Relaxed structures from a DFT study of H2S adsorbed on amorphous InGaZnO4 with 6.9 OH per nm²

They can include metastable forms and reference structures, such as a clean host or a free molecule. Learned potentials proposed many of the starting structures, and made any amorphous part.

A slab (Ga12H16In12O55SZn12), relaxed in r2SCAN+rVV10 with the first 49 atoms held:
108
Lattice="10.829 0 0 0.3179 10.7511 0 0 0 29" pbc="T T F"
H 6.159 1.301 5.038
H 9.985 6.903 5
O 6.706 1.677 5.732
H 1.831 8.44 5.737
O 10.09 6.826 5.95
H 6.772 5.285 6.134
O 8.868 9.608 6.05
O 2.513 8.651 6.381
H 3.297 10.146 6.561
Zn 3.717 7.121 6.902
Zn 6.086 3.032 7.03
O 6.423 4.947 6.963
O 2.601 5.678 7.016
In 7.698 0.346 7.124
Zn 0.766 6.134 7.088
Ga 9.493 8.29 7.071
O 3.888 10.652 7.162
O 5.386 7.717 7.442
O 4.489 2.702 8.114
O 0.259 7.92 8.051
O 1.716 3.176 8.243
Zn 1.709 9.127 8.236
Ga 4.83 9.322 8.173
O 7.258 2.042 8.269
In 2.622 1.39 8.402
H 9.552 5.044 8.396
O 10.501 5.272 8.447
O 8.415 7.617 8.45
O 6.345 10.305 8.376
In 3.377 4.463 8.578
In 6.727 6.307 8.645
O 9.246 10.389 8.787
O 0.994 0.127 8.881
O 3.435 8.629 9.243
In 5.629 1.426 9.6
O 8.09 4.944 9.619
O 4.987 5.459 9.582
Ga 10.218 0.599 9.681
O 9.913 2.411 9.734
Zn 8.079 2.971 9.749
In 10.23 7.105 9.838
In 7.68 9.351 9.783
In 0.573 3.853 9.89
O 3.678 0.929 10.12
O 2.184 5.177 10.183
Zn 4.381 7.154 10.381
O 6.287 7.765 10.385
O 6.467 2.804 10.964
Zn 2.419 8.977 10.968
O 6.644 0.123 10.937
O 0.591 8.455 10.952
O 1.562 2.369 11.184
O 10.398 5.521 11.212
Zn 5.692 4.594 11.279
O 8.803 8.306 11.31
Ga 8.672 4.964 11.437
O 10.029 0.348 11.523
Ga 2.921 1.216 11.891
O 3.293 7.326 11.905
Ga 10.212 9.338 12.057
O 8.918 3.28 12.204
O 7.157 5.701 12.177
Ga 7.185 7.556 12.153
In 2.322 5.4 12.257
O 3.016 10.088 12.409
In 10.775 2.18 12.504
In 6.575 1.308 12.56
O 4.274 4.626 12.663
O 4.466 1.671 12.879
O 5.999 8.756 13
Zn 4.13 8.574 13.136
H 0.931 7.464 13.386
O 1.015 4.111 13.542
O 1.645 1.365 13.598
Ga 4.769 3.265 13.765
O 1.328 6.662 13.752
O 10.733 9.535 13.792
O 7.539 0.109 13.945
O 8.188 7.79 13.899
O 6.617 2.965 14.021
Ga 8.421 3.357 14.017
Zn 1.774 10.254 13.967
Ga 7.138 9.248 14.371
O 9.757 2.123 14.47
O 9.136 4.963 14.49
Ga 0.167 5.447 14.675
Zn 9.287 0.293 14.764
H 4.82 6.752 15.107
H 2.858 7.087 15.08
In 1.546 2.717 15.172
Ga 8.47 6.542 15.226
O 3.689 3.222 15.286
S 3.979 7.77 15.414
Zn 10.856 8.631 15.687
O 1.807 9.444 15.73
O 10.229 6.862 15.755
H 3.908 3.841 15.989
O 1.052 4.579 16.129
O 6.76 9.098 16.149
O 7.041 6.227 16.265
H 1.817 10.245 16.299
O 9.69 10.038 16.413
H 6.277 9.847 16.512
O 1.325 1.324 16.648
H 6.736 7.078 16.61
H 8.809 9.74 16.683
H 0.636 4.692 16.989
H 0.459 1.366 17.067

A slab (Ga12H16In12O55SZn12), relaxed in r2SCAN+rVV10 with the first 49 atoms held:
108
Lattice="10.829 0 0 0.3179 10.7511 0 0 0 29" pbc="T T F"
H 6.159 1.301 5.038
H 9.985 6.903 5
O 6.706 1.677 5.732
H 1.831 8.44 5.737
O 10.09 6.826 5.95
H 6.772 5.285 6.134
O 8.868 9.608 6.05
O 2.513 8.651 6.381
H 3.297 10.146 6.561
Zn 3.717 7.121 6.902
Zn 6.086 3.032 7.03
O 6.423 4.947 6.963
O 2.601 5.678 7.016
In 7.698 0.346 7.124
Zn 0.766 6.134 7.088
Ga 9.493 8.29 7.071
O 3.888 10.652 7.162
O 5.386 7.717 7.442
O 4.489 2.702 8.114
O 0.259 7.92 8.051
O 1.716 3.176 8.243
Zn 1.709 9.127 8.236
Ga 4.83 9.322 8.173
O 7.258 2.042 8.269
In 2.622 1.39 8.402
H 9.552 5.044 8.396
O 10.501 5.272 8.447
O 8.415 7.617 8.45
O 6.345 10.305 8.376
In 3.377 4.463 8.578
In 6.727 6.307 8.645
O 9.246 10.389 8.787
O 0.994 0.127 8.881
O 3.435 8.629 9.243
In 5.629 1.426 9.6
O 8.09 4.944 9.619
O 4.987 5.459 9.582
Ga 10.218 0.599 9.681
O 9.913 2.411 9.734
Zn 8.079 2.971 9.749
In 10.23 7.105 9.838
In 7.68 9.351 9.783
In 0.573 3.853 9.89
O 3.678 0.929 10.12
O 2.184 5.177 10.183
Zn 4.381 7.154 10.381
O 6.287 7.765 10.385
O 6.467 2.804 10.964
Zn 2.419 8.977 10.968
O 0.572 8.493 10.886
O 6.597 0.082 10.977
O 1.537 2.353 11.103
O 10.387 5.52 11.209
Zn 5.684 4.583 11.291
O 8.776 8.322 11.433
O 9.963 0.337 11.52
Ga 8.674 4.942 11.468
Ga 2.898 1.194 11.86
O 3.308 7.323 11.906
Ga 7.13 7.548 12.077
Ga 10.287 9.332 12.081
O 7.18 5.723 12.213
O 8.882 3.267 12.257
In 2.309 5.436 12.269
O 3.056 10.105 12.322
In 10.748 2.182 12.426
In 6.569 1.292 12.586
O 4.258 4.614 12.647
O 4.457 1.641 12.873
Zn 4.121 8.62 13.137
O 6.025 8.508 13.181
O 1.643 1.342 13.435
O 0.994 4.081 13.512
Ga 4.718 3.24 13.74
O 1.329 6.621 13.814
O 10.831 9.63 13.821
O 6.587 2.965 13.979
O 7.437 0.09 14.103
Ga 8.42 3.331 14.121
Zn 1.92 10.301 14.167
H 1.878 7.295 14.269
O 9.826 2.106 14.445
O 9.151 4.982 14.438
O 8.408 7.962 14.414
Ga 7.05 9.208 14.552
Zn 9.267 0.313 14.726
Ga 0.224 5.37 14.717
O 2.935 8.69 14.728
In 1.475 2.559 15.074
Zn 10.32 8.428 15.236
O 3.615 3.191 15.266
Ga 8.502 6.413 15.41
H 3.402 8.765 15.567
H 3.629 4.009 15.776
O 10.302 6.683 15.937
O 1.452 0.674 16.003
O 6.115 9.013 16.102
O 0.97 4.297 16.164
H 6.707 2.436 16.44
O 9.999 10.048 16.352
H 0.68 0.417 16.526
O 7.093 6.077 16.476
H 6.598 6.893 16.641
H 6.001 9.826 16.6
S 7.824 3.023 16.901
H 7.246 4.261 16.933
H 0.501 4.358 17.001
H 9.353 9.976 17.059

A slab (Ga12H16In12O55SZn12), relaxed in r2SCAN+rVV10 with the first 49 atoms held:
108
Lattice="10.829 0 0 0.3179 10.7511 0 0 0 29" pbc="T T F"
H 6.159 1.301 5.038
H 9.985 6.903 5
O 6.706 1.677 5.732
H 1.831 8.44 5.737
O 10.09 6.826 5.95
H 6.772 5.285 6.134
O 8.868 9.608 6.05
O 2.513 8.651 6.381
H 3.297 10.146 6.561
Zn 3.717 7.121 6.902
Zn 6.086 3.032 7.03
O 6.423 4.947 6.963
O 2.601 5.678 7.016
In 7.698 0.346 7.124
Zn 0.766 6.134 7.088
Ga 9.493 8.29 7.071
O 3.888 10.652 7.162
O 5.386 7.717 7.442
O 4.489 2.702 8.114
O 0.259 7.92 8.051
O 1.716 3.176 8.243
Zn 1.709 9.127 8.236
Ga 4.83 9.322 8.173
O 7.258 2.042 8.269
In 2.622 1.39 8.402
H 9.552 5.044 8.396
O 10.501 5.272 8.447
O 8.415 7.617 8.45
O 6.345 10.305 8.376
In 3.377 4.463 8.578
In 6.727 6.307 8.645
O 9.246 10.389 8.787
O 0.994 0.127 8.881
O 3.435 8.629 9.243
In 5.629 1.426 9.6
O 8.09 4.944 9.619
O 4.987 5.459 9.582
Ga 10.218 0.599 9.681
O 9.913 2.411 9.734
Zn 8.079 2.971 9.749
In 10.23 7.105 9.838
In 7.68 9.351 9.783
In 0.573 3.853 9.89
O 3.678 0.929 10.12
O 2.184 5.177 10.183
Zn 4.381 7.154 10.381
O 6.287 7.765 10.385
O 6.467 2.804 10.964
Zn 2.419 8.977 10.968
O 0.567 8.505 10.879
O 6.576 0.072 10.965
O 1.542 2.367 11.121
O 10.395 5.535 11.21
Zn 5.669 4.574 11.301
Ga 8.672 4.979 11.435
O 8.768 8.325 11.427
O 9.965 0.351 11.52
Ga 2.896 1.191 11.86
O 3.313 7.311 11.912
Ga 7.128 7.551 12.103
Ga 10.273 9.343 12.071
O 8.908 3.308 12.209
O 7.176 5.718 12.217
In 2.306 5.416 12.271
O 3.052 10.107 12.32
In 10.758 2.183 12.451
In 6.55 1.267 12.583
O 4.262 4.594 12.681
O 4.459 1.633 12.863
Zn 4.105 8.632 13.14
O 6.005 8.475 13.245
O 1.643 1.34 13.454
O 0.962 4.052 13.531
Ga 4.713 3.205 13.78
O 1.323 6.573 13.797
O 10.818 9.632 13.806
O 7.476 0.024 13.989
O 6.595 2.93 14.021
Ga 8.396 3.341 14.012
H 1.84 7.305 14.203
Zn 1.879 10.308 14.183
O 8.414 7.852 14.329
O 9.744 2.107 14.44
Ga 7.131 9.166 14.549
O 9.107 4.897 14.623
Zn 9.245 0.313 14.74
H 4.508 6.112 14.664
O 2.853 8.68 14.678
Ga 0.225 5.339 14.751
In 1.514 2.552 15.106
Zn 10.321 8.415 15.195
O 3.621 3.088 15.289
Ga 8.533 6.409 15.496
H 3.21 8.539 15.562
H 3.709 3.93 15.786
O 10.351 6.689 15.923
O 1.365 0.659 16.005
S 4.247 6.077 15.987
O 0.955 4.265 16.187
H 5.595 6.041 16.31
O 6.629 9.11 16.297
O 9.859 9.984 16.332
H 0.622 0.427 16.576
H 6.092 9.847 16.599
O 7.233 6.369 16.739
H 6.972 7.297 16.888
H 9.087 9.848 16.892
H 0.512 4.333 17.036

A slab (Ga12H16In12O55SZn12), relaxed in r2SCAN+rVV10 with the first 49 atoms held:
108
Lattice="10.829 0 0 0.3179 10.7511 0 0 0 29" pbc="T T F"
H 6.159 1.301 5.038
H 9.985 6.903 5
O 6.706 1.677 5.732
H 1.831 8.44 5.737
O 10.09 6.826 5.95
H 6.772 5.285 6.134
O 8.868 9.608 6.05
O 2.513 8.651 6.381
H 3.297 10.146 6.561
Zn 3.717 7.121 6.902
Zn 6.086 3.032 7.03
O 6.423 4.947 6.963
O 2.601 5.678 7.016
In 7.698 0.346 7.124
Zn 0.766 6.134 7.088
Ga 9.493 8.29 7.071
O 3.888 10.652 7.162
O 5.386 7.717 7.442
O 4.489 2.702 8.114
O 0.259 7.92 8.051
O 1.716 3.176 8.243
Zn 1.709 9.127 8.236
Ga 4.83 9.322 8.173
O 7.258 2.042 8.269
In 2.622 1.39 8.402
H 9.552 5.044 8.396
O 10.501 5.272 8.447
O 8.415 7.617 8.45
O 6.345 10.305 8.376
In 3.377 4.463 8.578
In 6.727 6.307 8.645
O 9.246 10.389 8.787
O 0.994 0.127 8.881
O 3.435 8.629 9.243
In 5.629 1.426 9.6
O 8.09 4.944 9.619
O 4.987 5.459 9.582
Ga 10.218 0.599 9.681
O 9.913 2.411 9.734
Zn 8.079 2.971 9.749
In 10.23 7.105 9.838
In 7.68 9.351 9.783
In 0.573 3.853 9.89
O 3.678 0.929 10.12
O 2.184 5.177 10.183
Zn 4.381 7.154 10.381
O 6.287 7.765 10.385
O 6.467 2.804 10.964
Zn 2.419 8.977 10.968
O 6.65 0.135 10.924
O 0.584 8.462 10.952
O 1.557 2.346 11.211
O 10.39 5.515 11.206
Zn 5.681 4.592 11.284
O 8.797 8.301 11.311
Ga 8.658 4.978 11.436
O 10.019 0.342 11.525
Ga 2.925 1.188 11.875
O 3.286 7.333 11.895
Ga 10.195 9.331 12.059
O 8.904 3.294 12.216
O 7.14 5.707 12.174
Ga 7.159 7.572 12.163
In 2.309 5.436 12.253
O 3.022 10.086 12.405
In 10.741 2.17 12.485
In 6.545 1.303 12.559
O 4.244 4.607 12.647
O 4.439 1.665 12.896
O 5.986 8.805 12.987
Zn 4.132 8.42 13.266
H 0.87 7.506 13.38
O 0.983 4.146 13.523
O 1.569 1.333 13.663
O 1.252 6.68 13.705
O 7.584 0.081 13.849
Ga 4.731 3.265 13.77
O 10.743 9.521 13.797
O 8.158 7.781 13.887
Zn 1.797 10.18 13.916
O 6.589 2.973 14.026
Ga 8.394 3.384 14.022
Ga 7.116 9.268 14.384
O 9.761 2.17 14.491
O 9.103 4.992 14.514
Zn 9.275 0.32 14.699
Ga 10.955 5.488 14.655
In 1.47 2.761 15.102
Ga 8.451 6.59 15.247
H 3.003 6.865 15.179
O 3.607 3.24 15.287
S 4.052 7.671 15.423
Zn 10.802 8.685 15.712
O 10.215 6.901 15.772
O 1.722 9.658 15.822
H 3.749 3.979 15.89
H 6.255 6.495 16.044
H 2.514 9.109 16.015
O 0.957 4.535 16.128
O 6.987 9.392 16.181
H 1.293 0.339 16.443
O 9.769 10.199 16.422
O 7.129 6.422 16.452
H 6.808 8.53 16.586
O 1.043 1.298 16.704
H 8.856 9.957 16.669
H 0.101 1.211 16.92
H 0.53 4.641 16.983
